Relaxed structures from a DFT study of an N vacancy near the interface of SiO2 on the polar faces of GaN

They can include metastable forms and reference structures, such as a clean host or a free molecule. Learned potentials proposed many of the starting structures, and made any amorphous part.

A periodic cell (Ga158H12N149O146Si66, charge +1), relaxed in HSE06:
531
Lattice="11.0371 11.4701 0 -11.9201 11.4701 0 0.483 -0.349 25.1699" pbc="T T T"
N -9.173 8.862 0.448
N 2.305 8.861 0.447
N -3.02 7.217 0.514
N -3.461 18.688 0.516
N -6.886 11.127 0.621
N 4.593 11.127 0.617
N -2.098 4.197 0.709
N 3.225 5.746 0.734
N 0.119 6.493 0.728
N -6.068 8.024 0.699
N 5.411 8.021 0.705
N -2.538 15.667 0.719
N 2.781 17.215 0.724
N -0.322 17.964 0.728
N -0.769 9.575 0.834
N -5.673 16.363 0.768
N 5.805 16.363 0.751
N -1.21 21.047 0.834
N -1.168 1.202 0.914
N 1.009 3.48 0.858
N -3.76 10.364 0.861
N 7.719 10.365 0.858
N -10.03 11.943 0.86
N 1.448 11.942 0.856
N -1.608 12.67 0.916
N -4.727 13.41 0.922
N 6.753 13.408 0.908
N 0.567 14.95 0.859
N -7.807 14.203 0.988
N 3.667 14.202 0.972
Ga -7.406 9.359 1.225
Ga 4.071 9.364 1.222
Ga -3.468 5.445 1.266
Ga 1.877 7.078 1.269
Ga -1.227 7.747 1.258
Ga -4.281 8.556 1.329
Ga 7.2 8.562 1.326
Ga -10.448 10.1 1.32
Ga 1.028 10.101 1.319
Ga -3.905 16.918 1.254
Ga 1.442 18.546 1.269
Ga -1.663 19.22 1.256
Ga -2.504 2.446 1.441
Ga 2.759 4.006 1.44
Ga -0.359 4.752 1.366
Ga 4.996 6.217 1.374
Ga -5.164 11.591 1.393
Ga 6.315 11.598 1.391
Ga -8.203 12.361 1.361
Ga 3.276 12.366 1.358
Ga -2.941 13.911 1.441
Ga 2.322 15.477 1.439
Ga -0.793 16.224 1.368
Ga 4.556 17.684 1.375
Ga 0.56 1.714 1.502
Ga -2.023 10.899 1.497
Ga 9.455 10.903 1.496
Ga 0.123 13.184 1.501
Ga -6.042 14.669 1.537
Ga 5.435 14.669 1.529
N -1.23 7.784 3.248
N -7.39 9.328 3.226
N 4.09 9.325 3.226
N -1.674 19.255 3.249
N -0.335 4.733 3.324
N -3.424 5.506 3.258
N -6.497 6.266 3.316
N 4.988 6.264 3.339
N 1.899 7.055 3.256
N -4.292 8.545 3.283
N 7.187 8.546 3.282
N -10.459 10.08 3.284
N 1.02 10.078 3.283
N -8.243 12.373 3.343
N 3.234 12.369 3.337
N -0.779 16.204 3.327
N -3.865 16.977 3.276
N 1.453 18.527 3.254
N 0.58 1.687 3.423
N 2.762 3.988 3.375
N -2.063 10.854 3.421
N 9.415 10.855 3.42
N -5.172 11.603 3.355
N 6.307 11.6 3.351
N 0.139 13.157 3.422
N -2.971 13.917 3.396
N 8.506 13.918 3.393
N 5.422 14.671 3.442
N 2.32 15.458 3.373
N -6.053 14.682 3.473
Ga 3.204 5.777 3.947
Ga 0.115 6.531 3.903
Ga -2.975 7.269 3.937
Ga -6.068 8.057 3.924
Ga 5.414 8.07 3.92
Ga -9.133 8.824 3.932
Ga 2.345 8.826 3.931
Ga -0.738 9.547 3.946
Ga -5.602 16.483 3.94
Ga 2.772 17.25 3.949
Ga -0.322 18.003 3.903
Ga -3.414 18.751 3.934
Ga -1.18 21.022 3.946
Ga -1.195 1.181 4.024
Ga 0.99 3.482 3.997
Ga -2.11 4.251 3.963
Ga -5.167 5.007 3.98
Ga -3.844 10.321 3.97
Ga 7.634 10.33 3.969
Ga -6.939 11.085 3.963
Ga 4.541 11.09 3.96
Ga -10.015 11.855 3.965
Ga 1.468 11.855 3.965
Ga -1.63 12.644 4.023
Ga -4.723 13.372 4.008
Ga 6.745 13.382 4.01
Ga -7.852 14.158 4.002
Ga 3.638 14.159 4.003
Ga 0.557 14.952 3.997
Ga -2.542 15.713 3.96
N 0.997 3.467 5.928
N -2.11 4.25 5.913
N 3.25 5.757 5.895
N 0.133 6.523 5.876
N -2.974 7.282 5.9
N 5.432 8.037 5.894
N -6.056 8.055 5.896
N -9.133 8.833 5.894
N 2.352 8.828 5.893
N -0.732 9.559 5.899
N -3.847 10.332 5.926
N 7.632 10.324 5.924
N -6.936 11.096 5.926
N 4.545 11.085 5.924
N -10.027 11.858 5.919
N 1.45 11.853 5.918
N -4.751 13.405 5.945
N 6.728 13.389 5.945
N 0.542 14.938 5.928
N -2.581 15.722 5.912
N 5.859 16.478 5.926
N 2.781 17.237 5.894
N -0.325 17.995 5.876
N -3.437 18.739 5.898
N -1.181 21.026 5.899
N -1.639 12.638 5.969
N 9.841 12.637 5.97
N -7.838 14.182 5.953
N 3.629 14.166 5.952
Ga -0.336 4.735 6.53
Ga 1.904 7.045 6.505
Ga -1.209 7.793 6.535
Ga -2.065 10.819 6.544
Ga 9.412 10.824 6.544
Ga -2.978 13.92 6.54
Ga 8.493 13.928 6.535
Ga -0.778 16.21 6.53
Ga 1.461 18.512 6.503
Ga -1.651 19.262 6.538
Ga 0.589 1.676 6.566
Ga 2.739 3.997 6.562
Ga -3.43 5.514 6.59
Ga 4.976 6.286 6.577
Ga -4.293 8.549 6.568
Ga 7.187 8.559 6.574
Ga -7.371 9.311 6.573
Ga 4.106 9.315 6.575
Ga 1.012 10.084 6.574
Ga -5.17 11.594 6.57
Ga 6.311 11.604 6.566
Ga -8.274 12.358 6.558
Ga 3.207 12.365 6.554
Ga 0.152 13.144 6.565
Ga -6.073 14.656 6.568
Ga 5.411 14.692 6.553
Ga 2.302 15.469 6.554
Ga -3.877 16.985 6.588
Ga 4.538 17.745 6.57
Ga 0.569 21.553 6.574
N 1.929 7.042 8.428
N 1.48 18.515 8.429
N 0.605 1.668 8.519
N 2.713 4.009 8.494
N -0.341 4.714 8.471
N 4.995 6.262 8.518
N -1.217 7.797 8.487
N -4.285 8.557 8.53
N 7.194 8.556 8.53
N -7.356 9.315 8.545
N 4.126 9.309 8.544
N 1.014 10.089 8.547
N -2.046 10.808 8.49
N 9.431 10.808 8.491
N -5.16 11.611 8.52
N 6.319 11.607 8.52
N -8.28 12.373 8.503
N 3.198 12.368 8.503
N 0.163 13.137 8.518
N -3.002 13.922 8.46
N 8.476 13.924 8.46
N -6.077 14.71 8.489
N 5.397 14.699 8.498
N 2.269 15.48 8.493
N -0.79 16.185 8.467
N -3.909 16.974 8.534
N 4.542 17.742 8.531
N -1.666 19.265 8.486
N 0.569 21.561 8.547
N -3.451 5.51 8.552
Ga 0.154 6.518 8.998
Ga -1.651 12.638 9.01
Ga 9.822 12.643 9.009
Ga -0.287 17.989 8.997
Ga -2.112 4.221 9.125
Ga 2.329 8.795 9.141
Ga -6.937 11.13 9.124
Ga 4.543 11.133 9.122
Ga -4.752 13.413 9.129
Ga 6.718 13.419 9.125
Ga -7.883 14.196 9.061
Ga 3.604 14.198 9.057
Ga -2.552 15.686 9.121
Ga 1.887 20.264 9.139
Ga 0.966 3.457 9.188
Ga 3.205 5.768 9.173
Ga -2.97 7.283 9.194
Ga -6.021 8.024 9.203
Ga 5.461 8.03 9.204
Ga -0.733 9.541 9.206
Ga -3.806 10.338 9.162
Ga 7.671 10.345 9.164
Ga -10.019 11.864 9.227
Ga 1.464 11.864 9.226
Ga 0.529 14.928 9.183
Ga 5.818 16.455 9.237
Ga 2.768 17.242 9.174
Ga -3.414 18.758 9.193
Ga -1.177 21.013 9.206
Ga -5.661 16.453 9.256
N 0.221 6.52 10.861
N -1.691 12.654 10.882
N 9.789 12.653 10.882
N -7.932 14.228 10.939
N 3.541 14.229 10.939
N -0.226 17.989 10.859
N -2.125 4.206 11.06
N 3.228 5.766 11.089
N 2.371 8.8 11.085
N -3.74 10.37 11.106
N 7.739 10.368 11.107
N -6.948 11.15 11.101
N 4.53 11.149 11.101
N -4.801 13.429 11.069
N 6.679 13.426 11.07
N -2.573 15.679 11.053
N 2.78 17.236 11.096
N 1.928 20.271 11.085
N 0.894 3.429 11.205
N -2.973 7.271 11.169
N 5.48 8.049 11.214
N -5.998 8.052 11.218
N -0.69 9.486 11.243
N 0.446 14.899 11.201
N -5.708 16.424 11.249
N 5.771 16.425 11.247
N -3.418 18.738 11.163
N -1.134 20.954 11.243
N -9.993 11.877 11.277
N 1.485 11.876 11.278
Ga -7.354 9.338 11.467
Ga 4.124 9.342 11.467
Ga -0.381 4.844 11.601
Ga -0.823 16.313 11.597
Ga 0.428 1.571 11.7
Ga -1.135 7.594 11.665
Ga -1.943 10.908 11.668
Ga 9.536 10.909 11.669
Ga -5.124 11.628 11.691
Ga 6.355 11.632 11.691
Ga -8.176 12.516 11.73
Ga 3.303 12.519 11.731
Ga -0.012 13.041 11.698
Ga -3 13.885 11.651
Ga 8.476 13.885 11.652
Ga -6.206 14.585 11.728
Ga 5.273 14.589 11.717
Ga -1.576 19.063 11.663
Ga 2.712 3.998 11.78
Ga -3.464 5.45 11.764
Ga 1.89 7 11.774
Ga 2.268 15.467 11.781
Ga -3.903 16.92 11.768
Ga 1.447 18.469 11.776
Ga -4.212 8.62 11.878
Ga 7.267 8.622 11.877
Ga 1.093 10.034 11.918
Ga 0.652 21.503 11.919
Ga 4.907 6.269 11.959
Ga 4.467 17.737 11.954
O -0.858 6.048 13.046
O -1.308 17.516 13.042
O -0.957 11.813 13.165
O 10.524 11.811 13.166
O -7.047 13.527 13.199
O 4.432 13.522 13.197
H 2.735 3.937 13.309
H 1.676 6.927 13.287
H 2.272 15.397 13.31
H 1.214 18.409 13.288
O -5.274 11.324 13.431
O 6.201 11.309 13.428
O -2.972 13.47 13.411
O 8.503 13.462 13.412
O -3.295 5.307 13.551
O -3.74 16.773 13.553
O 7.395 8.947 13.665
O -4.084 8.957 13.665
O -9.996 9.774 13.66
O 1.483 9.767 13.658
O 4.786 6.381 13.778
O 4.344 17.854 13.776
Si -1.878 5.579 14.239
Si -2.092 12.408 14.236
Si 9.386 12.403 14.236
Si -2.322 17.048 14.24
Si -4.405 10.373 14.388
Si 7.073 10.366 14.388
O -2.975 11.129 14.716
O 8.505 11.121 14.713
Si -6.972 13.893 14.808
Si 4.507 13.891 14.804
O -1.334 4.249 14.95
O 3.147 8.061 14.914
Si -9.096 9.486 14.95
Si 2.383 9.484 14.949
O -5.869 15.1 14.878
O 5.61 15.097 14.877
O 2.704 19.534 14.912
O -7.927 10.622 14.972
O 3.552 10.618 14.97
O -1.777 15.722 14.954
Si 3.923 6.661 15.116
Si 3.483 18.134 15.114
O 2.814 5.472 15.305
O -1.862 6.82 15.275
O -8.422 14.379 15.323
O 3.058 14.379 15.322
O 2.373 16.945 15.303
O -2.307 18.292 15.272
O -1.337 13.155 15.449
O -0.897 1.681 15.45
O 0.975 3.498 15.681
O -5.366 10.256 15.699
O 6.113 10.251 15.699
O -6.507 12.664 15.731
O 4.972 12.662 15.728
O 0.534 14.972 15.677
Si -0.591 3.203 15.927
Si 2.484 4.018 15.926
Si -1.03 14.676 15.927
Si 2.045 15.49 15.923
O -4.109 5.825 16.029
Si -6.738 11.076 15.979
Si 4.742 11.073 15.976
O -4.55 17.296 16.031
Si -5.147 15.772 16.168
Si 6.331 15.772 16.166
O 1.523 9.559 16.3
O 1.082 21.032 16.302
Si -2.963 6.929 16.441
Si -3.405 18.4 16.441
O -6.697 6.767 16.526
O 4.782 6.763 16.528
O -3.293 8.504 16.666
O 8.186 8.505 16.667
O -4.021 14.754 16.704
O 7.456 14.754 16.704
O -0.984 9.849 16.857
O -1.425 21.321 16.858
O -6.298 15.9 17.303
O 5.178 15.902 17.3
O -1.137 3.343 17.461
O 2.619 4.115 17.509
Si -2.459 9.632 17.494
Si 0.488 9.575 17.51
Si 9.02 9.634 17.495
O -7.226 10.801 17.493
O 4.254 10.798 17.491
O -1.576 14.813 17.462
O 2.175 15.587 17.505
Si 0.047 21.048 17.511
O -3.367 10.956 17.685
O 8.111 10.957 17.685
Si 5.268 5.922 17.85
Si 4.826 17.394 17.847
O -2.367 6.45 17.864
O -2.807 17.919 17.862
Si -2.663 3.192 18.043
Si -3.102 14.661 18.043
O 0.531 8.152 18.302
O 0.088 19.624 18.303
O -10.58 10.782 18.532
O 0.898 10.779 18.531
O -4.879 6.416 18.68
O 6.601 6.415 18.68
O -3.345 13.277 18.818
O 8.132 13.277 18.818
Si 2.747 4.856 18.918
O 4.062 5.809 18.911
Si 2.306 16.326 18.915
O 3.619 17.281 18.908
O -2.098 9.189 19.014
O 9.381 9.189 19.015
Si -7.031 11.276 19.027
Si 4.447 11.275 19.025
Si -3.904 11.775 18.992
Si 7.574 11.775 18.992
O -3.126 4.348 19.09
Si -3.348 5.955 19.057
O -3.565 15.817 19.09
Si -3.788 17.424 19.056
O 1.46 5.788 19.215
O -5.49 11.727 19.159
O 5.987 11.725 19.159
O 1.017 17.258 19.213
O -7.917 12.61 19.291
O 3.56 12.608 19.287
Si 0.99 7.287 19.596
Si 0.55 18.757 19.595
O 2.912 3.639 19.947
O 2.471 15.109 19.942
O -7.444 10.03 20.006
O 4.033 10.028 20.003
Si -10.721 11.318 20.06
Si 0.757 11.318 20.057
O 2.264 8.033 20.248
O 1.825 19.502 20.244
O 1.654 1.385 20.281
O -3.316 11.079 20.338
O 8.163 11.079 20.338
O 1.209 12.857 20.273
Si -8.788 13.555 20.285
Si 2.688 13.554 20.28
O -2.881 6.609 20.449
Si -2.041 10.096 20.36
Si 9.437 10.097 20.361
O -3.321 18.079 20.449
O -0.774 11.084 20.495
O 10.705 11.084 20.497
O -0.251 7.13 20.648
O -0.691 18.6 20.649
Si -8.604 9.361 20.935
Si 2.874 9.363 20.936
O -9.788 10.453 21.047
O 1.692 10.456 21.047
Si -1.716 7.357 21.289
Si -2.156 18.828 21.287
O -2.008 8.941 21.474
O -2.45 20.411 21.475
O -7.962 13.66 21.67
O 3.509 13.655 21.667
O 4.915 11.519 22.347
O -6.57 11.521 22.357
O -8.232 8.922 22.463
O 3.247 8.926 22.465
O -1.83 6.758 22.817
Si -7.093 12.957 22.814
Si 4.386 12.953 22.806
O -2.273 18.226 22.816
O -5.751 8.967 23.428
O 5.728 8.967 23.436
O 4.933 4.497 23.518
O 1.137 7.648 23.526
O 4.491 15.972 23.504
O 0.692 19.124 23.531
O -1.689 2.24 23.628
O -3.112 4.422 23.65
O -0.417 4.605 23.555
O 2.337 5.043 23.585
O -5.884 13.723 23.588
O -2.134 13.712 23.638
O 5.589 13.725 23.578
O -0.859 16.077 23.563
O 1.895 16.518 23.572
O -4.505 6.572 23.665
O 6.973 6.57 23.67
O -3.553 15.897 23.669
O 1.123 1.185 23.753
O 4.275 6.923 23.825
O -3.163 8.643 23.845
O 8.317 8.64 23.846
Si 2.302 8.702 23.781
Ga -5.875 10.706 23.791
O -1.572 10.656 23.849
Ga 5.605 10.71 23.788
O 9.911 10.655 23.85
O -4.133 11.232 23.84
O 7.349 11.228 23.829
O 0.68 12.656 23.751
O 3.831 18.397 23.822
Si 1.865 20.172 23.783
Ga 0.771 5.902 23.933
Si -2.951 7.057 23.941
O -9.807 10.205 23.884
O 1.659 10.201 23.884
Ga 0.335 17.375 23.933
Si -3.392 18.526 23.94
O -8.221 12.524 23.966
O 3.259 12.507 23.956
Ga -5.313 15.48 23.968
Ga 6.164 15.483 23.965
Ga -0.623 0.897 24.106
Si -1.684 3.778 24.054
Si 3.783 5.394 24.103
Si -5.741 7.566 24.099
Si 5.738 7.565 24.102
Ga -1.064 12.366 24.107
Si -2.122 15.248 24.062
Si 3.342 16.865 24.096
Si -3.035 10.172 24.262
Si 8.446 10.173 24.259
Si 1.877 11.75 24.266
Si -9.599 11.754 24.27
H 1.502 3.075 25.007
H -0.342 9.348 24.989
H 1.06 14.547 25.007
H -0.783 20.82 24.989
H -4.28 13.028 25.067
H 7.208 13.024 25.053
H -7.237 13.868 25.143
H 4.231 13.869 25.128
